Relaxed point defects in GeZn3N2O2 (Pmc21)

Each is one defect in a periodic cell, named by the atoms that it adds and removes. Nearby atoms may have rearranged, and its site needn't be the most stable one. Unless it was free, the lattice is the bulk crystal's, which may come from another functional.

O in place of one Zn atom (Ge12N24O25Zn35, charge +1, atomic moments summing to 0.7 μB), relaxed in r2SCAN:
96
Lattice="0 0 -10.4063 9.434 0 -5.2032 0 -11.2879 0" pbc="T T T"
N 6.287 -0.81 -13.721
N 7.86 -9.499 -13.568
O 6.288 -6.57 -13.583
O 9.408 -6.552 -13.576
O 7.856 -3.709 -13.587
Ge 6.269 -10.382 -12.993
Ge 9.391 -10.415 -12.971
Zn 7.854 -7.566 -12.963
Zn 4.703 -7.542 -12.963
Zn 4.717 -1.857 -12.994
Zn 7.843 -1.863 -12.974
Zn 6.292 -4.714 -12.95
Zn 9.426 -4.703 -12.946
N 2.876 -10.526 -11.16
N 9.396 -10.471 -11.109
N 6.196 -10.44 -11.117
O 4.717 -7.57 -10.986
O 7.854 -7.568 -10.986
O 1.571 -7.334 -11.034
O 3.197 -4.683 -10.981
O 6.302 -4.712 -10.978
O 9.431 -4.699 -10.98
N 4.704 -1.758 -10.966
N 7.844 -1.779 -10.956
N 1.574 -1.874 -10.948
O 1.575 -9.954 -10.702
Zn 4.612 -9.402 -10.382
Zn 7.815 -9.417 -10.384
Zn 0.001 -6.554 -10.351
Zn 3.145 -6.561 -10.359
Zn 6.286 -6.571 -10.35
Zn 1.581 -3.808 -10.35
Zn 4.746 -3.7 -10.358
Ge 0.035 -0.988 -10.356
Ge 3.111 -0.987 -10.356
Ge 6.278 -0.876 -10.384
Ge 9.431 -0.912 -10.39
Zn 7.864 -3.708 -10.35
N 0.011 -0.83 -8.508
N 3.133 -0.831 -8.507
N 6.292 -0.811 -8.518
N 4.718 -9.5 -8.364
O 6.295 -6.575 -8.378
O 9.432 -6.562 -8.42
O 3.175 -6.55 -8.379
O 1.578 -3.732 -8.372
O 4.736 -3.711 -8.382
O 7.868 -3.717 -8.375
N 7.881 -9.487 -8.343
N 1.573 -9.465 -8.119
Ge 3.188 -10.416 -7.767
Ge 6.31 -10.383 -7.792
Zn 4.722 -7.565 -7.76
Zn 1.577 -7.503 -7.826
Zn 7.885 -7.544 -7.762
Zn 1.571 -1.884 -7.753
Zn 4.736 -1.865 -7.772
Zn 7.86 -1.861 -7.787
Zn 3.166 -4.702 -7.744
Zn 6.302 -4.719 -7.749
N 3.183 -10.47 -5.904
N 6.384 -10.441 -5.917
O 4.73 -7.566 -5.782
O 7.869 -7.568 -5.783
O 1.576 -7.538 -5.834
O 3.16 -4.704 -5.778
O 6.287 -4.711 -5.777
O 9.395 -4.679 -5.78
N 4.736 -1.78 -5.752
N 7.875 -1.757 -5.762
N 1.574 -1.799 -5.746
Zn 1.572 -9.401 -5.256
Zn 4.77 -9.416 -5.185
Zn 7.966 -9.401 -5.181
Zn 0.001 -6.567 -5.174
Zn 3.149 -6.57 -5.166
Zn 7.843 -3.7 -5.159
Ge 3.15 -0.911 -5.187
Ge 6.301 -0.875 -5.18
Zn 6.299 -6.568 -5.149
Zn 1.582 -3.736 -5.148
Zn 4.725 -3.71 -5.147
N 0.009 -0.825 -3.319
N 3.134 -0.824 -3.319
N 1.572 -9.442 -3.222
O 3.153 -6.561 -3.212
O 1.577 -3.733 -3.174
O 4.721 -3.716 -3.171
N 4.699 -9.485 -3.139
Ge 0.043 -10.37 -2.682
Ge 3.102 -10.369 -2.684
Zn 1.572 -1.883 -2.578
Zn 1.575 -7.535 -2.51
Zn 0.005 -4.728 -2.541
Zn 3.148 -4.724 -2.536
N 0.269 -10.528 -0.753

O in place of one Ge atom (Ge11N24O25Zn36, charge -2), loosely relaxed in r2SCAN:
96
Lattice="0 0 -10.4063 9.434 0 -5.2032 0 -11.2879 0" pbc="T T T"
Zn 9.405 -6.583 -15.521
N 9.422 -1.333 -13.894
N 6.239 -0.797 -13.784
N 7.586 -9.305 -13.671
O 6.205 -6.511 -13.568
O 9.406 -6.538 -13.551
O 7.77 -3.777 -13.567
Ge 6.275 -10.332 -13.067
Zn 4.709 -7.599 -12.958
Zn 7.817 -7.567 -12.968
Zn 9.412 -4.647 -12.983
Zn 7.819 -1.805 -13.039
Zn 6.211 -4.699 -12.915
N 6.288 -10.436 -11.17
N 3.091 -10.447 -11.078
N 1.622 -1.829 -11.063
O 4.702 -7.546 -10.964
O 7.868 -7.479 -10.964
N 4.726 -1.782 -10.981
N 7.886 -1.735 -11.009
O 1.546 -7.642 -10.871
O 3.139 -4.739 -10.946
O 6.28 -4.68 -10.943
Zn 7.929 -9.406 -10.591
Zn 4.712 -9.434 -10.407
Zn 7.874 -3.657 -10.408
Ge 3.132 -0.903 -10.414
Ge 6.3 -0.859 -10.449
Zn 3.116 -6.596 -10.308
Zn 6.268 -6.55 -10.347
Zn 1.566 -3.688 -10.319
Zn 4.696 -3.69 -10.349
Zn 1.437 -9.536 -10.224
N 6.272 -0.821 -8.584
N 9.433 -0.79 -8.629
N 7.871 -9.494 -8.467
N 3.167 -0.835 -8.54
N 4.73 -9.487 -8.381
O 6.269 -6.569 -8.372
O 1.646 -3.821 -8.36
O 4.726 -3.75 -8.37
O 7.866 -3.731 -8.426
O 3.115 -6.65 -8.333
N 1.571 -9.524 -8.116
Ge 6.31 -10.388 -7.855
Zn 7.86 -1.835 -7.882
Ge 3.204 -10.425 -7.756
Ge 9.407 -10.396 -7.811
Zn 7.85 -7.599 -7.805
Zn 1.575 -1.856 -7.825
Zn 4.726 -1.87 -7.797
Zn 1.483 -7.578 -7.679
Zn 4.721 -7.597 -7.727
Zn 3.182 -4.786 -7.717
Zn 6.315 -4.713 -7.738
Zn 9.416 -4.703 -7.719
O 0.582 -10.455 -7.499
N 6.291 -10.47 -5.999
N 0.2 -10.327 -6.018
N 3.209 -10.471 -5.896
N 9.402 -10.541 -5.946
N 7.806 -1.827 -5.891
O 7.876 -7.565 -5.838
O 0.006 -4.68 -5.79
O 6.297 -4.729 -5.774
O 9.432 -4.717 -5.751
N 1.611 -1.788 -5.795
N 4.715 -1.804 -5.775
O 4.73 -7.558 -5.749
O 1.596 -7.504 -5.704
O 3.173 -4.722 -5.744
Ge 0.058 -0.827 -5.313
Zn 1.587 -3.696 -5.19
Ge 9.42 -1.011 -5.209
Ge 3.165 -0.895 -5.182
Ge 6.3 -0.891 -5.244
Zn 7.877 -9.474 -5.134
Zn 1.689 -9.376 -5.121
Zn 4.779 -9.436 -5.144
Zn 3.184 -6.56 -5.071
Zn 6.335 -6.593 -5.118
Zn 0.008 -6.519 -5.117
Zn 4.745 -3.705 -5.144
Zn 7.856 -3.679 -5.125
N 3.113 -0.815 -3.32
O 1.547 -3.745 -3.207
O 4.653 -3.699 -3.165
N 1.536 -9.473 -3.124
N 4.601 -9.495 -3.134
O 0.002 -6.561 -3.141
O 3.101 -6.574 -3.101
Ge 3.084 -10.39 -2.554
Zn 1.546 -1.86 -2.644
Zn 4.705 -1.817 -2.599
Zn 1.54 -7.589 -2.46
Zn 3.107 -4.706 -2.509

O in place of one Ge atom (Ge11N24O25Zn36, charge -4), loosely relaxed in r2SCAN:
96
Lattice="0 0 -10.4063 9.434 0 -5.2032 0 -11.2879 0" pbc="T T T"
N 7.148 -9.019 -14.002
N 6.28 -0.792 -13.754
O 7.837 -3.729 -13.562
O 6.251 -6.463 -13.472
Ge 6.329 -10.3 -13.065
Zn 4.778 -7.644 -12.992
Zn 4.72 -1.799 -13.004
Zn 7.904 -1.751 -13.028
Zn 7.98 -7.742 -12.896
Zn 6.266 -4.651 -12.908
O 8.769 -9.991 -12.201
N 3.094 -10.508 -11.157
N 6.218 -10.461 -11.17
O 1.565 -7.562 -11.017
O 4.703 -7.577 -10.982
O 3.158 -4.748 -10.952
N 1.617 -1.845 -11.042
N 4.721 -1.811 -10.982
N 7.853 -1.807 -11.001
N 9.38 -10.386 -10.942
O 7.857 -7.494 -10.926
O 6.279 -4.68 -10.928
Ge 6.293 -0.881 -10.452
Ge 9.429 -0.875 -10.471
Zn 4.645 -9.467 -10.407
Zn 7.739 -9.401 -10.384
Zn 6.25 -6.558 -10.373
Zn 7.874 -3.697 -10.363
Ge 0.015 -0.965 -10.379
Ge 3.136 -0.914 -10.415
Zn 1.508 -9.488 -10.321
Zn 0.019 -6.592 -10.304
Zn 3.123 -6.633 -10.302
Zn 1.591 -3.699 -10.321
Zn 4.701 -3.696 -10.324
N 0.034 -1.071 -8.626
N 6.32 -0.853 -8.585
N 3.206 -0.831 -8.551
N 1.868 -9.332 -8.469
N 4.817 -9.506 -8.394
O 6.291 -6.577 -8.395
O 1.634 -3.769 -8.355
O 7.876 -3.775 -8.38
N 7.866 -9.497 -8.35
O 0.023 -6.555 -8.332
O 3.211 -6.527 -8.345
O 4.772 -3.723 -8.344
Ge 3.171 -10.351 -7.849
Ge 6.319 -10.426 -7.826
Ge 9.427 -10.43 -7.847
Zn 4.726 -7.623 -7.759
Zn 7.872 -7.584 -7.806
Zn 0.001 -4.678 -7.764
Zn 7.875 -1.877 -7.83
Zn 1.579 -1.793 -7.82
Zn 4.748 -1.832 -7.783
Zn 1.587 -7.624 -7.745
Zn 6.314 -4.761 -7.688
Zn 3.193 -4.71 -7.707
N 3.201 -10.471 -5.959
N 6.299 -10.523 -5.99
O 7.932 -7.518 -5.868
O 4.77 -7.578 -5.771
O 0.016 -4.694 -5.776
N 1.597 -1.813 -5.789
N 4.733 -1.829 -5.76
N 7.839 -1.84 -5.836
O 1.613 -7.526 -5.749
O 6.313 -4.792 -5.724
O 3.178 -4.723 -5.733
Zn 1.594 -9.451 -5.28
Zn 7.95 -9.48 -5.221
Zn 0.027 -6.56 -5.161
Zn 1.598 -3.7 -5.167
Ge 3.157 -0.892 -5.232
Ge 6.315 -0.906 -5.213
Zn 4.805 -9.466 -5.133
Zn 3.212 -6.593 -5.13
Zn 4.768 -3.734 -5.134
Zn 7.859 -3.706 -5.124
Zn 6.383 -6.718 -4.991
N 0.011 -0.868 -3.377
N 3.119 -0.856 -3.365
N 1.533 -9.507 -3.2
O 0.027 -6.569 -3.191
O 3.163 -6.587 -3.16
O 1.576 -3.78 -3.184
O 4.682 -3.687 -3.157
N 4.57 -9.534 -3.14
Ge 3.073 -10.425 -2.608
Zn 1.589 -7.612 -2.575
Zn 1.573 -1.884 -2.625
Zn 0.009 -4.742 -2.502
Zn 3.159 -4.747 -2.52
N 0.009 -10.534 -0.78
O 0.017 -4.714 -0.536

O in place of one Ge atom (Ge11N24O25Zn36, charge -1, atomic moments summing to 0.7 μB), loosely relaxed in r2SCAN:
96
Lattice="0 0 -10.4063 9.434 0 -5.2032 0 -11.2879 0" pbc="T T T"
Zn 9.414 -6.585 -15.533
N 9.429 -1.214 -13.857
N 6.242 -0.797 -13.775
N 7.544 -9.312 -13.699
O 9.418 -6.568 -13.561
O 6.234 -6.506 -13.563
O 7.831 -3.72 -13.578
Ge 6.255 -10.327 -13.056
Zn 4.724 -7.6 -12.965
Zn 7.831 -7.596 -12.963
Zn 9.417 -4.707 -12.974
Zn 7.797 -1.798 -13.012
Zn 6.261 -4.69 -12.931
N 6.283 -10.448 -11.16
N 3.08 -10.459 -11.071
O 4.709 -7.557 -10.972
O 7.876 -7.497 -10.967
O 3.15 -4.731 -10.958
O 6.296 -4.685 -10.957
N 1.588 -1.821 -11.023
N 4.719 -1.787 -10.98
N 7.886 -1.745 -11.005
O 1.558 -7.626 -10.89
Zn 7.913 -9.412 -10.565
Zn 4.705 -9.439 -10.404
Zn 6.276 -6.56 -10.358
Zn 4.715 -3.695 -10.357
Zn 7.884 -3.676 -10.395
Ge 3.137 -0.906 -10.401
Ge 6.294 -0.868 -10.438
Zn 3.132 -6.59 -10.325
Zn 1.58 -3.711 -10.344
Zn 1.464 -9.494 -10.23
N 6.277 -0.828 -8.572
N 9.432 -0.786 -8.61
N 7.86 -9.5 -8.456
N 3.153 -0.848 -8.528
N 4.714 -9.498 -8.377
O 6.265 -6.572 -8.383
O 1.607 -3.785 -8.372
O 4.718 -3.75 -8.377
O 7.867 -3.723 -8.41
O 3.118 -6.629 -8.349
N 1.575 -9.539 -8.117
Zn 7.865 -1.835 -7.858
Ge 6.296 -10.393 -7.848
Ge 9.408 -10.38 -7.817
Zn 7.844 -7.593 -7.806
Zn 1.597 -1.881 -7.798
Zn 4.729 -1.877 -7.792
Ge 3.199 -10.44 -7.741
Zn 1.518 -7.579 -7.681
Zn 4.716 -7.596 -7.736
Zn 3.166 -4.771 -7.733
Zn 6.307 -4.719 -7.749
Zn 9.421 -4.711 -7.727
O 0.45 -10.347 -7.53
N 6.286 -10.485 -5.995
N 0.191 -10.348 -6.018
N 3.205 -10.486 -5.883
N 9.402 -10.489 -5.937
O 4.732 -7.564 -5.757
O 7.876 -7.548 -5.846
O 0.01 -4.694 -5.791
O 3.165 -4.724 -5.759
O 6.295 -4.729 -5.779
N 1.601 -1.797 -5.785
N 4.721 -1.814 -5.77
N 7.844 -1.822 -5.842
O 1.6 -7.514 -5.71
Ge 9.422 -0.936 -5.269
Ge 0.049 -0.842 -5.293
Zn 7.841 -9.439 -5.157
Zn 1.587 -3.71 -5.18
Zn 7.852 -3.708 -5.151
Ge 3.167 -0.91 -5.174
Ge 6.295 -0.895 -5.233
Zn 1.68 -9.383 -5.128
Zn 4.777 -9.436 -5.14
Zn 3.187 -6.564 -5.081
Zn 6.329 -6.593 -5.116
Zn 0.013 -6.535 -5.115
Zn 4.736 -3.717 -5.145
N 3.107 -0.825 -3.311
O 1.558 -3.745 -3.196
O 4.686 -3.703 -3.166
N 1.531 -9.473 -3.132
N 4.584 -9.507 -3.13
O 0.002 -6.565 -3.143
O 3.118 -6.577 -3.112
Zn 1.542 -1.868 -2.629
Zn 4.704 -1.822 -2.598
Ge 3.071 -10.396 -2.547
Zn 1.552 -7.584 -2.48
Zn 3.134 -4.713 -2.527
O 0.004 -4.717 -0.553

O in place of one Ge atom (Ge11N24O25Zn36, charge -3, atomic moments summing to 0.8 μB), loosely relaxed in r2SCAN:
96
Lattice="0 0 -10.4063 9.434 0 -5.2032 0 -11.2879 0" pbc="T T T"
N 7.463 -9.242 -13.761
N 9.431 -1.143 -13.824
N 6.246 -0.815 -13.759
O 7.799 -3.763 -13.566
O 6.236 -6.517 -13.543
Ge 6.265 -10.336 -13.071
Zn 4.728 -7.619 -12.981
Zn 9.431 -4.65 -12.974
Zn 7.857 -1.797 -13.029
Zn 7.885 -7.608 -12.941
Zn 6.243 -4.703 -12.919
O 9.384 -10.049 -12.242
N 3.135 -10.499 -11.165
N 6.285 -10.459 -11.175
O 1.548 -7.554 -11.009
O 4.697 -7.578 -10.984
O 3.147 -4.747 -10.958
N 1.612 -1.833 -11.042
N 4.721 -1.807 -10.987
N 7.845 -1.808 -10.995
O 7.848 -7.522 -10.946
O 6.267 -4.711 -10.944
Ge 9.433 -0.918 -10.452
Zn 1.522 -9.485 -10.354
Zn 4.681 -9.466 -10.391
Zn 7.777 -9.389 -10.364
Zn 7.852 -3.705 -10.377
Ge 0.003 -0.97 -10.367
Ge 3.135 -0.908 -10.418
Ge 6.287 -0.884 -10.443
Zn 0.003 -6.587 -10.3
Zn 3.111 -6.626 -10.297
Zn 6.247 -6.574 -10.346
Zn 1.58 -3.696 -10.326
Zn 4.695 -3.702 -10.343
N 9.433 -0.856 -8.573
N 3.187 -0.822 -8.555
N 6.312 -0.845 -8.577
N 1.906 -9.291 -8.515
N 4.825 -9.508 -8.382
N 7.884 -9.507 -8.354
O 6.297 -6.582 -8.375
O 1.632 -3.765 -8.361
O 7.868 -3.768 -8.397
O 4.758 -3.716 -8.365
O 0.002 -6.532 -8.331
O 3.197 -6.528 -8.342
Ge 3.163 -10.345 -7.863
Ge 6.327 -10.423 -7.814
Zn 4.713 -7.617 -7.771
Zn 7.869 -7.595 -7.768
Zn 7.862 -1.881 -7.83
Zn 1.571 -1.797 -7.826
Zn 4.729 -1.833 -7.798
Zn 1.553 -7.613 -7.745
Zn 3.187 -4.708 -7.719
Zn 6.302 -4.74 -7.719
Zn 9.431 -4.733 -7.713
N 3.155 -10.463 -5.968
N 6.297 -10.502 -5.967
O 4.743 -7.579 -5.777
O 7.898 -7.549 -5.818
O 6.296 -4.753 -5.752
O 0.001 -4.696 -5.781
N 1.591 -1.806 -5.792
N 4.718 -1.811 -5.778
N 7.827 -1.832 -5.84
N 0.003 -10.36 -5.729
O 1.594 -7.52 -5.747
O 3.171 -4.712 -5.743
Zn 4.759 -9.467 -5.187
Zn 7.918 -9.482 -5.164
Zn 1.659 -9.39 -5.169
Zn 0.004 -6.555 -5.159
Zn 1.584 -3.705 -5.179
Ge 3.151 -0.887 -5.237
Ge 6.302 -0.909 -5.216
Zn 3.192 -6.574 -5.139
Zn 6.335 -6.636 -5.089
Zn 4.747 -3.708 -5.141
Zn 7.858 -3.695 -5.126
N 3.115 -0.844 -3.371
N 1.544 -9.499 -3.154
N 4.596 -9.511 -3.175
O 0 -6.57 -3.186
O 3.137 -6.581 -3.168
O 1.56 -3.767 -3.196
O 4.673 -3.712 -3.163
Ge 0.002 -10.433 -2.605
Ge 3.095 -10.42 -2.609
Zn 1.564 -7.592 -2.556
Zn 1.569 -1.881 -2.623
Zn 4.701 -1.826 -2.603
Zn 3.129 -4.737 -2.52
N 0.001 -10.532 -0.752
O 0.003 -4.715 -0.544

O in place of one Ge atom (Ge11N24O25Zn36, charge +1, atomic moments summing to 2.2 μB), loosely relaxed in r2SCAN:
96
Lattice="0 0 -10.4063 9.434 0 -5.2032 0 -11.2879 0" pbc="T T T"
Zn 9.431 -6.572 -15.559
Ge 9.433 -0.795 -15.537
N 7.494 -9.274 -13.701
N 6.285 -0.82 -13.73
O 6.265 -6.54 -13.586
O 9.433 -6.55 -13.578
O 7.865 -3.711 -13.568
Ge 6.181 -10.397 -13.005
Zn 4.702 -7.565 -12.98
Zn 7.856 -7.519 -12.956
Zn 4.703 -1.86 -12.978
Zn 6.282 -4.704 -12.939
Zn 7.779 -1.883 -12.942
O 9.413 -10.782 -12.827
N 3.147 -10.456 -11.153
N 6.311 -10.489 -11.142
O 4.717 -7.561 -10.997
O 7.877 -7.583 -10.98
O 1.572 -7.542 -11.018
O 3.136 -4.696 -10.968
O 6.281 -4.727 -10.97
N 4.707 -1.794 -10.953
N 7.832 -1.859 -10.943
N 1.534 -1.752 -10.888
Zn 7.874 -9.456 -10.482
Zn 1.579 -9.405 -10.402
Zn 4.725 -9.425 -10.407
Zn 3.141 -6.564 -10.362
Zn 6.286 -6.585 -10.355
Ge 3.145 -0.874 -10.396
Ge 6.284 -0.917 -10.38
Zn 9.429 -6.571 -10.339
Zn 7.844 -3.769 -10.307
Zn 1.567 -3.701 -10.347
Zn 4.715 -3.718 -10.347
N 9.432 -0.822 -8.56
N 1.931 -9.277 -8.491
N 3.149 -0.82 -8.527
N 6.309 -0.841 -8.516
N 4.797 -9.485 -8.384
N 7.895 -9.506 -8.433
O 6.303 -6.56 -8.388
O 9.431 -6.566 -8.379
O 3.168 -6.542 -8.387
O 1.569 -3.713 -8.366
O 4.725 -3.72 -8.37
O 7.869 -3.716 -8.335
N 0.002 -0.771 -8.289
Ge 3.252 -10.398 -7.8
Ge 6.333 -10.399 -7.819
Zn 4.732 -7.564 -7.778
Zn 7.862 -7.585 -7.79
Zn 1.577 -7.516 -7.752
Zn 4.732 -1.86 -7.777
Zn 0 -4.704 -7.727
Zn 3.153 -4.705 -7.74
Zn 6.29 -4.718 -7.728
Zn 9.431 -4.73 -7.713
Zn 1.655 -1.883 -7.739
Zn 7.884 -1.856 -7.743
N 0.001 -10.675 -6.209
N 6.285 -10.459 -5.954
N 3.124 -10.491 -5.937
O 1.551 -7.58 -5.777
O 4.714 -7.562 -5.794
O 7.859 -7.539 -5.817
O 0 -4.717 -5.756
O 3.156 -4.727 -5.77
O 6.302 -4.699 -5.76
N 4.728 -1.797 -5.752
N 1.605 -1.861 -5.738
N 7.898 -1.753 -5.685
Zn 1.566 -9.453 -5.277
Zn 4.711 -9.427 -5.203
Zn 7.85 -9.403 -5.206
Zn 3.143 -6.583 -5.154
Zn 6.288 -6.567 -5.154
Ge 0.002 -1.045 -5.21
Ge 3.154 -0.92 -5.175
Ge 6.287 -0.874 -5.193
Zn 1.591 -3.769 -5.107
Zn 4.722 -3.72 -5.144
Zn 7.87 -3.701 -5.143
N 3.125 -0.841 -3.311
N 1.539 -9.503 -3.229
N 4.634 -9.486 -3.179
O 3.128 -6.563 -3.185
O 4.711 -3.719 -3.166
O 1.562 -3.718 -3.133
Ge 0.001 -10.393 -2.613
Ge 3.099 -10.4 -2.612
Zn 1.565 -7.584 -2.586
Zn 3.144 -4.718 -2.53
Zn 1.548 -1.857 -2.544
N -0.001 -10.405 -0.718
O 0.002 -4.704 -0.545

N in place of one Zn atom (Ge12N25O24Zn35, charge +1, atomic moments summing to 1.6 μB), loosely relaxed in r2SCAN:
96
Lattice="0 0 -10.4063 9.434 0 -5.2032 0 -11.2879 0" pbc="T T T"
N 6.288 -0.813 -13.716
N 7.863 -9.498 -13.559
O 6.296 -6.567 -13.582
O 9.422 -6.561 -13.591
O 7.862 -3.711 -13.586
Ge 6.279 -10.385 -12.986
Ge 9.426 -10.4 -12.987
Zn 7.866 -7.566 -12.964
Zn 4.71 -7.539 -12.969
Zn 6.296 -4.712 -12.95
Zn 4.715 -1.851 -12.991
Zn 7.845 -1.862 -12.965
Zn 9.429 -4.716 -12.949
N 2.801 -10.464 -11.131
N 9.398 -10.465 -11.116
N 6.198 -10.437 -11.11
O 4.706 -7.569 -10.989
O 7.848 -7.561 -10.983
O 1.574 -7.478 -11.04
O 3.174 -4.709 -10.978
O 6.292 -4.705 -10.977
O 9.43 -4.698 -10.98
N 1.574 -1.864 -10.952
N 4.692 -1.75 -10.962
N 7.844 -1.778 -10.945
N 1.575 -9.999 -10.685
Zn 4.631 -9.395 -10.364
Zn 7.826 -9.415 -10.386
Zn 0.032 -6.582 -10.365
Zn 3.116 -6.587 -10.358
Zn 6.274 -6.567 -10.352
Zn 4.726 -3.71 -10.359
Ge 6.278 -0.873 -10.378
Ge 9.431 -0.898 -10.391
Zn 1.578 -3.794 -10.343
Zn 7.861 -3.709 -10.349
Ge 0.043 -0.981 -10.336
Ge 3.105 -0.983 -10.337
N 0.005 -0.839 -8.497
N 3.137 -0.841 -8.498
N 6.291 -0.814 -8.513
N 4.718 -9.499 -8.355
O 3.162 -6.558 -8.383
O 6.287 -6.569 -8.379
O 9.428 -6.556 -8.417
O 1.577 -3.733 -8.371
O 4.727 -3.713 -8.384
O 7.865 -3.711 -8.37
N 7.88 -9.481 -8.332
N 1.574 -9.501 -8.249
Ge 3.155 -10.402 -7.785
Ge 6.305 -10.386 -7.785
Zn 1.576 -7.565 -7.842
Zn 4.715 -7.565 -7.756
Zn 7.873 -7.538 -7.764
Zn 4.732 -1.864 -7.766
Zn 7.863 -1.853 -7.785
Zn 3.159 -4.713 -7.742
Zn 6.296 -4.713 -7.748
Zn 1.571 -1.887 -7.748
N 3.186 -10.465 -5.913
N 6.389 -10.438 -5.91
O 4.732 -7.559 -5.777
O 7.873 -7.563 -5.784
O 1.574 -7.539 -5.838
O 3.16 -4.701 -5.775
O 6.296 -4.701 -5.775
O 9.413 -4.703 -5.778
N 7.89 -1.747 -5.757
N 1.575 -1.794 -5.738
N 4.739 -1.778 -5.745
Zn 1.576 -9.403 -5.274
Zn 4.762 -9.415 -5.189
Zn 7.951 -9.39 -5.163
Zn 0.004 -6.568 -5.178
Zn 3.141 -6.57 -5.172
Zn 7.86 -3.705 -5.155
Ge 3.154 -0.897 -5.188
Ge 6.303 -0.871 -5.175
Zn 6.303 -6.562 -5.148
Zn 1.58 -3.729 -5.148
Zn 4.726 -3.708 -5.145
N 0.011 -0.817 -3.311
N 3.133 -0.817 -3.312
N 1.574 -9.434 -3.239
O 3.154 -6.555 -3.208
O 1.576 -3.731 -3.172
O 4.722 -3.712 -3.166
N 4.702 -9.483 -3.132
Ge 0.049 -10.357 -2.691
Ge 3.099 -10.357 -2.693
Zn 1.574 -1.881 -2.581
Zn 1.573 -7.53 -2.546
Zn 0.001 -4.722 -2.544
Zn 3.15 -4.719 -2.54
N 0.344 -10.464 -0.725

N in place of one Zn atom (Ge12N25O24Zn35, charge +3), loosely relaxed in r2SCAN:
96
Lattice="0 0 -10.4063 9.434 0 -5.2032 0 -11.2879 0" pbc="T T T"
N 9.424 -0.93 -13.689
N 6.284 -0.806 -13.71
N 7.813 -9.49 -13.571
O 6.287 -6.567 -13.59
O 9.371 -6.56 -13.606
O 7.824 -3.704 -13.608
Ge 9.291 -10.489 -13.075
Ge 6.239 -10.389 -12.972
Zn 4.705 -7.526 -12.976
Zn 6.261 -4.715 -12.963
Zn 9.373 -4.685 -12.963
Zn 7.831 -7.56 -12.936
Zn 7.788 -1.896 -12.931
N 6.229 -10.433 -11.101
O 7.866 -7.558 -10.967
O 1.573 -7.528 -10.987
O 4.731 -7.542 -11.002
O 3.188 -4.706 -10.981
O 6.325 -4.692 -10.995
N 1.576 -1.875 -10.96
N 4.714 -1.754 -10.98
N 2.791 -10.43 -10.94
N 7.863 -1.753 -10.926
Zn 7.866 -9.406 -10.396
Zn 4.726 -9.337 -10.363
Zn 0.027 -6.591 -10.391
Zn 3.121 -6.592 -10.398
Zn 6.293 -6.541 -10.352
Zn 1.579 -3.837 -10.352
Zn 4.756 -3.731 -10.376
Ge 6.288 -0.865 -10.366
N 1.577 -10.122 -10.317
Zn 9.424 -6.543 -10.343
Zn 7.884 -3.701 -10.344
Ge 0.022 -1.063 -10.325
Ge 3.132 -1.068 -10.326
N 1.574 -9.881 -9.007
N 3.155 -0.933 -8.488
N 6.299 -0.807 -8.505
N 4.766 -9.495 -8.373
O 3.207 -6.561 -8.409
O 6.291 -6.57 -8.385
O 1.569 -3.768 -8.379
O 4.753 -3.707 -8.404
O 7.877 -3.7 -8.373
N 7.919 -9.475 -8.307
Ge 3.285 -10.491 -7.873
Ge 6.349 -10.388 -7.772
Zn 7.878 -7.521 -7.769
Zn 3.198 -4.684 -7.765
Zn 6.315 -4.717 -7.76
Zn 7.886 -1.843 -7.807
Zn 4.744 -7.563 -7.732
Zn 1.574 -7.169 -7.71
Zn 1.573 -1.945 -7.705
Zn 4.792 -1.895 -7.733
N 0.015 -10.438 -6.02
N 3.134 -10.44 -6.021
N 6.356 -10.432 -5.899
O 4.722 -7.564 -5.765
O 1.576 -7.544 -5.84
O 7.853 -7.538 -5.796
O 0.005 -4.701 -5.799
O 3.153 -4.704 -5.803
O 6.267 -4.688 -5.792
O 9.402 -4.705 -5.776
N 7.872 -1.748 -5.775
N 1.575 -1.79 -5.713
N 4.72 -1.752 -5.728
Zn 1.576 -9.392 -5.263
Zn 4.714 -9.413 -5.188
Zn 7.861 -9.334 -5.156
Zn 6.291 -6.537 -5.151
Zn 7.836 -3.724 -5.175
Ge 0.015 -0.868 -5.19
Ge 3.136 -0.868 -5.191
Ge 6.294 -0.865 -5.165
Zn 3.164 -6.547 -5.146
Zn 1.582 -3.74 -5.145
Zn 4.706 -3.699 -5.146
N 0.029 -0.769 -3.299
N 3.119 -0.772 -3.298
N 1.572 -9.409 -3.211
O 0.009 -6.552 -3.196
O 3.144 -6.55 -3.201
O 1.575 -3.728 -3.176
O 4.704 -3.699 -3.175
N 4.662 -9.482 -3.1
Ge 0.077 -10.331 -2.63
Ge 3.067 -10.333 -2.633
Zn 1.574 -1.886 -2.603
Zn 4.701 -1.846 -2.607
Zn 1.579 -7.501 -2.49
Zn 0.004 -4.713 -2.54
Zn 3.147 -4.712 -2.541
N 0.35 -10.42 -0.535
